Relaxed structures from a DFT study of an N vacancy near the interface of Si3N4 on the polar faces of GaN

They can include metastable forms and reference structures, such as a clean host or a free molecule. Learned potentials proposed many of the starting structures, and made any amorphous part.

A periodic cell (Ga150H42N291Si100, charge +1), relaxed in HSE06:
583
Lattice="11.0371 11.4701 0 -11.9201 11.4701 0 -0.2932 -0.2245 23.9293" pbc="T T T"
H -4.236 10.299 0.025
H 7.259 10.295 0.023
N -1.758 12.703 0.446
N 9.721 12.7 0.445
N 0.032 6.63 0.538
N -0.412 18.101 0.537
N -2.294 4.405 0.683
N -2.735 15.878 0.683
N 0.764 3.566 0.834
N 2.168 8.858 0.839
N -0.939 9.636 0.791
N -7.175 11.088 0.778
N 4.309 11.086 0.77
N -4.924 13.436 0.821
N 6.555 13.434 0.818
N -8.078 14.184 0.838
N 3.4 14.184 0.836
N 0.322 15.038 0.832
N -5.785 16.452 0.762
N 5.69 16.451 0.763
N 1.724 20.328 0.845
N -1.38 21.106 0.798
N 3.059 5.776 0.887
N -3.173 7.357 0.93
N -6.214 8.079 0.904
N 5.269 8.078 0.904
N -10.234 11.902 0.865
N 1.246 11.903 0.86
N 2.613 17.247 0.887
N -3.612 18.828 0.932
N -4.061 10.402 1.012
N 7.422 10.4 1.011
Ga -2.247 10.972 1.32
Ga 9.233 10.972 1.325
Ga -3.179 13.971 1.255
Ga 8.3 13.969 1.254
Ga 0.404 1.681 1.363
Ga -0.526 4.875 1.414
Ga 4.756 6.261 1.421
Ga 1.782 7.03 1.368
Ga -1.343 7.84 1.351
Ga 0.842 10.183 1.395
Ga 6.092 11.738 1.449
Ga -0.036 13.152 1.361
Ga -6.227 14.645 1.412
Ga 5.252 14.642 1.41
Ga -0.967 16.346 1.416
Ga 4.311 17.731 1.42
Ga 1.338 18.5 1.371
Ga -1.784 19.311 1.357
Ga 0.4 21.653 1.404
Ga 2.584 4.082 1.468
Ga -3.632 5.561 1.457
Ga -7.562 9.338 1.5
Ga 3.919 9.338 1.494
Ga -5.39 11.74 1.452
Ga -8.544 12.372 1.457
Ga 2.938 12.37 1.451
Ga 2.142 15.552 1.468
Ga -4.072 17.032 1.461
Ga -4.479 8.614 1.565
Ga 7.002 8.614 1.569
N 0.353 1.741 3.343
N -0.512 4.832 3.337
N -1.373 7.846 3.314
N -2.259 10.938 3.3
N 9.22 10.937 3.307
N -0.087 13.214 3.34
N -3.122 13.977 3.275
N 8.358 13.973 3.274
N -0.953 16.304 3.34
N -1.814 19.316 3.322
N 2.569 3.999 3.411
N -3.603 5.548 3.379
N 4.818 6.316 3.393
N 1.691 7.089 3.355
N -7.572 9.363 3.42
N 3.911 9.363 3.415
N 0.814 10.122 3.367
N -5.388 11.665 3.406
N 6.094 11.662 3.405
N -8.446 12.417 3.41
N 3.036 12.417 3.404
N -6.267 14.732 3.374
N 5.212 14.731 3.371
N 2.127 15.47 3.412
N -4.044 17.02 3.384
N 4.373 17.786 3.391
N 1.247 18.56 3.36
N 0.371 21.592 3.377
N -4.476 8.612 3.468
N 7.005 8.612 3.473
Ga 0.801 3.509 3.999
Ga -2.267 4.267 3.981
Ga 3.024 5.805 3.979
Ga -0.053 6.6 4.016
Ga -3.127 7.333 4.017
Ga 2.122 8.861 4.022
Ga -0.949 9.646 3.977
Ga -4.023 10.426 4.009
Ga 7.457 10.426 4.016
Ga -10.239 11.921 3.991
Ga 1.242 11.921 3.982
Ga -1.828 12.707 3.992
Ga 9.65 12.706 3.998
Ga -4.908 13.466 3.957
Ga 6.572 13.465 3.956
Ga -8.02 14.203 4.03
Ga 3.46 14.203 4.027
Ga 0.36 14.98 4
Ga -2.708 15.739 3.987
Ga -5.816 16.499 4.025
Ga 5.661 16.499 4.021
Ga 2.581 17.276 3.983
Ga -0.495 18.07 4.024
Ga -3.568 18.803 4.026
Ga 1.678 20.33 4.032
Ga -1.391 21.116 3.987
Ga -6.25 8.083 4.061
Ga 5.23 8.083 4.063
Ga -7.135 11.157 4.06
Ga 4.345 11.156 4.057
N -2.264 4.272 5.935
N 3.021 5.802 5.948
N -0.951 9.645 5.938
N -4.913 13.455 5.932
N 6.566 13.454 5.932
N -2.705 15.746 5.945
N -1.387 1.217 5.966
N 0.807 3.507 5.956
N -0.067 6.58 5.964
N -3.136 7.341 5.959
N -6.253 8.094 5.996
N 5.229 8.094 6
N -9.353 8.872 5.986
N 2.13 8.872 5.971
N -4.025 10.412 5.962
N 7.456 10.41 5.973
N -7.137 11.157 6.005
N 4.344 11.157 6.002
N -10.235 11.922 5.97
N 1.246 11.926 5.959
N -1.828 12.692 5.958
N -8.019 14.21 5.982
N 3.46 14.211 5.979
N 0.364 14.982 5.96
N -5.803 16.501 5.97
N 5.673 16.501 5.964
N 2.576 17.276 5.954
N -0.511 18.052 5.975
N -3.576 18.812 5.971
N -1.395 21.113 5.951
Ga 0.378 1.73 6.626
Ga -2.716 2.49 6.586
Ga 2.575 4.022 6.598
Ga -0.5 4.786 6.591
Ga -3.595 5.55 6.563
Ga 4.781 6.296 6.599
Ga 1.711 7.082 6.591
Ga -1.376 7.875 6.6
Ga -4.475 8.622 6.576
Ga 7.005 8.621 6.588
Ga -7.585 9.368 6.615
Ga 3.893 9.369 6.611
Ga -10.676 10.148 6.633
Ga 0.808 10.149 6.615
Ga -2.263 10.908 6.609
Ga 9.217 10.907 6.624
Ga -5.361 11.676 6.598
Ga 6.118 11.678 6.599
Ga -8.476 12.432 6.623
Ga 3.004 12.433 6.618
Ga -0.062 13.199 6.619
Ga -3.158 13.959 6.584
Ga -6.248 14.709 6.591
Ga 5.232 14.712 6.589
Ga 2.136 15.491 6.596
Ga -0.94 16.259 6.601
Ga -4.036 17.022 6.574
Ga 4.342 17.768 6.598
Ga 1.266 18.552 6.605
Ga -1.818 19.345 6.613
N -2.72 2.493 8.541
N -0.488 4.788 8.544
N -3.6 5.563 8.502
N -6.692 6.287 8.548
N 4.785 6.284 8.549
N 1.715 7.085 8.536
N -4.484 8.624 8.522
N 7 8.621 8.541
N -3.164 13.963 8.541
N -6.256 14.702 8.546
N 5.225 14.706 8.543
N -4.04 17.037 8.521
N 0.386 1.725 8.602
N 2.575 4.016 8.559
N -1.371 7.901 8.551
N -7.591 9.354 8.557
N 3.891 9.354 8.553
N -10.678 10.14 8.617
N 0.815 10.146 8.589
N -2.266 10.906 8.572
N 9.219 10.898 8.597
N -5.374 11.661 8.562
N 6.106 11.663 8.564
N -8.479 12.431 8.581
N 3.004 12.433 8.576
N -0.054 13.195 8.595
N 2.136 15.486 8.557
N -0.929 16.265 8.563
N 1.264 18.554 8.557
N -1.815 19.371 8.573
Ga -2.274 4.299 9.127
Ga -0.056 6.598 9.137
Ga -3.145 7.351 9.12
Ga -6.245 8.079 9.139
Ga 5.228 8.076 9.136
Ga -2.717 15.761 9.126
Ga -3.58 18.824 9.141
Ga -1.393 1.225 9.199
Ga 0.831 3.513 9.24
Ga -5.351 5.015 9.155
Ga 3.009 5.796 9.198
Ga -9.346 8.859 9.225
Ga 2.13 8.855 9.217
Ga -4.037 10.394 9.186
Ga 7.44 10.399 9.195
Ga -7.161 11.139 9.176
Ga 4.317 11.139 9.174
Ga -1.834 12.693 9.19
Ga -4.93 13.444 9.186
Ga 6.551 13.449 9.186
Ga -8.028 14.216 9.214
Ga 3.457 14.217 9.21
Ga 0.396 14.978 9.233
Ga -5.8 16.481 9.153
Ga 2.574 17.265 9.194
Ga -0.507 18.076 9.165
Ga -0.933 9.675 9.279
Ga -10.219 11.91 9.285
Ga 1.265 11.908 9.277
Ga -1.384 21.13 9.32
N -3.135 7.374 11.036
N -1.417 1.235 11.141
N -2.28 4.338 11.052
N -5.337 4.982 11.108
N 3.003 5.799 11.147
N -0.061 6.631 11.059
N -6.233 8.043 11.078
N 5.24 8.037 11.076
N -7.201 11.089 11.114
N 4.278 11.087 11.113
N -1.856 12.708 11.133
N -2.721 15.799 11.058
N -5.783 16.444 11.111
N 2.564 17.268 11.143
N -0.523 18.111 11.112
N -3.566 18.842 11.079
N 0.827 3.525 11.239
N -9.336 8.831 11.187
N 2.143 8.828 11.177
N -4.05 10.391 11.159
N 7.425 10.394 11.168
N -4.929 13.426 11.158
N 6.551 13.432 11.155
N -8.029 14.221 11.172
N 3.456 14.223 11.168
N 0.392 14.991 11.235
N -0.925 9.737 11.315
N -10.212 11.888 11.267
N 1.276 11.892 11.26
N -1.387 21.172 11.426
Ga -0.955 16.312 11.633
Ga -2.706 2.565 11.696
Ga -0.519 4.865 11.652
Ga -3.606 5.62 11.715
Ga -6.677 6.249 11.704
Ga 4.792 6.242 11.705
Ga -1.388 7.891 11.732
Ga -4.479 8.582 11.704
Ga 6.982 8.59 11.687
Ga -7.543 9.279 11.743
Ga 3.925 9.277 11.739
Ga -5.445 11.62 11.718
Ga 6.028 11.632 11.714
Ga -3.149 14.019 11.694
Ga -4.055 17.071 11.687
Ga 1.671 7.049 11.816
Ga -0.087 13.171 11.843
Ga -6.261 14.674 11.774
Ga 5.225 14.687 11.77
Ga 1.246 18.52 11.796
Ga 0.35 1.712 11.851
Ga 2.601 4.049 11.923
Ga -2.35 10.992 11.856
Ga 9.112 11.011 11.891
Ga -8.435 12.427 11.86
Ga 3.048 12.429 11.857
Ga 2.169 15.515 11.917
Ga -1.849 19.335 11.875
Ga -10.545 10.105 12.021
Ga 0.927 10.1 12.004
H 0.208 1.518 13.395
H -8.186 12.572 13.445
H 3.307 12.59 13.444
H -0.234 12.99 13.387
N -2.533 2.956 13.546
N 5.661 11.494 13.549
N -0.682 5.197 13.587
N -3.395 5.774 13.631
N -6.468 6.099 13.602
N 5.031 6.079 13.603
N -1.484 7.813 13.629
N -4.495 8.277 13.596
N 6.961 8.269 13.579
N -5.814 11.472 13.553
N -2.97 14.414 13.55
N -1.124 16.663 13.577
N -3.792 17.246 13.614
N 1.396 7.128 13.74
N -7.416 8.68 13.744
N 4.054 8.667 13.739
N 0.978 18.597 13.735
N 2.949 4.275 13.8
N 2.505 15.754 13.794
N -2.892 11.463 13.939
N 8.579 11.479 13.943
N -6.346 14.588 13.871
N 5.129 14.605 13.869
H -0.017 4.533 14.009
N -9.924 9.797 13.968
N 1.568 9.812 13.958
H -0.457 15.994 14.025
Si -2.323 4.575 14.078
H -7.199 9.616 14.118
H 4.263 9.6 14.123
H -5.376 14.835 14.092
H 6.098 14.857 14.09
Si -2.753 16.02 14.082
Si -3.581 18.861 14.121
Si -3.078 7.413 14.151
Si -5.979 7.603 14.195
Si 5.472 7.594 14.194
Si -0.222 6.833 14.265
Si -0.596 18.235 14.257
Si -7.37 16.1 14.362
Si 4.109 16.117 14.356
H 0.455 2.658 14.46
Si 2.377 8.333 14.482
H -2.154 10.964 14.485
H 9.316 10.998 14.503
H 0.015 14.12 14.453
Si 1.963 19.82 14.492
Si -4.518 11.171 14.621
Si 6.954 11.21 14.62
Si -6.312 12.797 14.586
Si 5.15 12.817 14.58
Si -3.076 13.171 14.713
Si 8.393 13.206 14.718
N 0.108 14.883 15.128
N 0.557 3.397 15.158
Si 2.178 3.91 15.273
Si -10.571 10.599 15.262
Si 0.9 10.594 15.254
N -4.656 12.839 15.281
N 6.812 12.863 15.285
Si 1.738 15.376 15.262
N -10.389 12.273 15.508
N 1.078 12.273 15.509
N -2.272 4.32 15.743
N -0.8 10.637 15.681
N -2.704 15.797 15.743
N -1.238 22.113 15.671
N -8.549 14.212 15.847
N 2.921 14.208 15.841
N -3.4 19.389 15.778
N -1.373 1.837 15.905
N -5.784 7.644 15.905
N 5.715 7.646 15.899
N -3.01 7.852 15.858
N -4.889 10.17 15.929
N 6.587 10.187 15.91
N -7.258 11.932 15.904
N 4.214 11.937 15.901
N -1.809 13.302 15.904
N -0.39 6.782 16.014
N -0.841 18.27 15.976
N -7.214 16.299 16.089
N 4.251 16.3 16.087
Si -0.86 3.461 16.173
N -8.672 8.039 16.171
N 2.819 8.037 16.166
Si -1.299 14.92 16.167
Si -0.093 0.808 16.275
Si -0.539 12.261 16.287
Si 2.577 12.647 16.28
Si -8.891 12.651 16.282
H -2.44 5.102 16.36
N 1.951 5.253 16.404
Si -4.439 8.584 16.441
Si 7.048 8.612 16.409
H -2.853 16.581 16.363
N 1.501 16.728 16.386
Si -1.672 7.577 16.899
Si -7.096 7.926 16.903
Si 4.391 7.925 16.899
N -10.184 10.025 16.896
N 1.298 10.022 16.891
Si -6.201 10.864 16.922
Si 5.271 10.871 16.914
Si -2.108 19.071 16.884
Si -7.384 14.809 16.985
Si 4.083 14.809 16.982
H -5.504 13.517 17.067
H 5.966 13.527 17.062
Si 3.446 5.392 17.203
Si 0.493 5.749 17.155
Si 2.996 16.864 17.2
Si 0.053 17.212 17.15
Si -0.354 10.188 17.301
Si -0.796 21.676 17.299
N -7.231 9.575 17.521
N 4.258 9.573 17.517
N -0.408 4.213 17.613
Si -8.962 9.163 17.603
Si 2.521 9.157 17.595
N -0.848 15.685 17.601
N -6.232 13.82 17.717
N 5.237 13.824 17.715
H -4.665 6.05 17.844
H -5.109 17.512 17.822
N -1.171 8.907 17.938
N -9.327 12.827 17.924
N 2.145 12.827 17.923
N -1.616 20.388 17.923
N -0.139 0.318 17.995
N -0.58 11.776 18.004
N -2.075 6.427 18.092
N 4.074 6.695 18.095
N 7.112 8.769 18.124
N -2.525 17.906 18.052
N 3.614 18.168 18.099
N 3.503 4.003 18.203
N -4.395 8.765 18.153
N -5.075 11.588 18.175
N 6.404 11.592 18.163
N 3.043 15.473 18.195
H -9.863 12.084 18.343
H 1.608 12.084 18.34
N 0.607 6.745 18.586
N 0.156 18.225 18.562
H -3.188 13.612 18.712
H 8.294 13.616 18.695
Si -3.546 5.991 18.8
Si -3.991 17.458 18.779
Si -4.11 10.358 18.879
Si 7.376 10.366 18.863
Si -9.237 14.197 18.941
Si 2.231 14.197 18.94
Si -1.853 15.355 19.048
N -1.822 2.21 19.116
Si -1.414 3.892 19.051
Si 5.459 12.749 19.147
N -2.258 13.676 19.111
Si -6.021 12.747 19.154
N -3.12 4.425 19.34
N -9.37 8.843 19.33
N 2.118 8.843 19.327
N -3.556 15.899 19.328
Si -1.106 0.689 19.418
Si -0.906 6.512 19.378
Si -1.549 12.149 19.422
Si -1.356 17.984 19.353
N -2.499 10.67 19.495
N 8.985 10.676 19.484
Si -1.369 9.293 19.637
Si -1.812 20.769 19.631
Si -4.974 8.121 19.72
Si 6.51 8.126 19.697
Si 4.284 6.274 19.819
Si 3.834 17.745 19.821
Si 1.608 7.263 19.934
N 4.54 11.402 19.943
Si 1.157 18.734 19.929
N 1.315 3.03 19.97
N -6.938 11.396 19.953
N 0.858 14.499 19.966
N -0.541 4.976 20.076
N -8.084 13.752 20.11
N 3.38 13.76 20.113
N -0.984 16.454 20.058
N -3.979 6.856 20.25
N -6.487 16.37 20.173
N 4.982 16.371 20.172
N -4.417 18.328 20.225
N 2.572 5.862 20.266
N -1.581 7.771 20.318
N -6.583 7.921 20.265
N 4.906 7.926 20.253
N -4.836 9.749 20.317
N 6.647 9.752 20.295
N 2.115 17.329 20.258
N -2.027 19.24 20.295
Si -4.366 4.045 20.438
N 5.959 13.949 20.358
N -5.51 13.95 20.36
Si -4.804 15.52 20.433
N -9.776 11.788 20.501
N 1.702 11.788 20.5
Si 1.133 4.657 20.613
N -0.02 9.887 20.578
Si -9.756 10.061 20.575
Si 1.725 10.062 20.568
Si 0.686 16.127 20.61
N -0.467 21.359 20.576
Si -6.692 9.737 20.801
Si 4.788 9.739 20.788
Si -8.141 12.195 20.801
Si 3.336 12.198 20.796
Si -7.014 14.829 20.757
Si 4.457 14.832 20.756
N -0.481 0.933 21.134
Si 1.138 1.6 21.053
H -0.377 10.696 21.1
N -0.926 12.401 21.138
Si 0.693 13.068 21.053
H -0.824 22.175 21.089
Si -2.784 7.368 21.471
N 0.699 7.358 21.544
H 0.154 8.217 21.495
Si -3.227 18.836 21.456
N 0.248 18.829 21.535
H -0.296 19.689 21.487
N -8.336 9.885 21.666
N 3.148 9.886 21.657
Si -4.213 10.088 21.917
Si 7.267 10.088 21.9
N 7.936 11.743 22.144
N -4.114 4.298 22.174
N -3.547 11.745 22.152
N -4.553 15.775 22.17
N 0.778 4.826 22.321
N -3.277 8.737 22.322
N 8.201 8.736 22.304
N 0.328 16.298 22.315
N -1.931 6.021 22.359
N -5.946 10.143 22.4
N 5.538 10.147 22.384
N -7.398 15.097 22.413
N 4.078 15.099 22.412
N -2.374 17.494 22.351
Si -1.667 1.253 22.505
N 1.68 2.298 22.539
N -1.353 3.028 22.524
H -4.35 12.288 22.484
H 7.132 12.284 22.478
N -7.843 12.404 22.475
N 3.637 12.405 22.47
Si -2.111 12.723 22.508
N 1.237 13.771 22.535
N -1.797 14.499 22.522
H -5.988 6.112 22.563
H 5.489 6.114 22.562
Si -0.165 6.23 22.642
Si -0.611 17.703 22.64
Si -2.507 4.392 22.838
Si -2.949 15.863 22.837
Si 4.061 10.825 22.949
Si -6.131 16.188 22.941
Si 5.346 16.186 22.942
Si 0.383 3.349 23.042
Si -7.423 10.824 22.958
Si -8.489 13.871 23.047
Si 2.989 13.871 23.044
Si -0.061 14.82 23.04
H 1.93 8.635 23.748
H -1.302 9.396 23.702
H -1.738 20.868 23.708
H -6.468 7.908 23.816
H 5.019 7.905 23.816
H 1.485 20.108 23.754
H -3.517 7.292 23.85
H -3.955 18.759 23.852
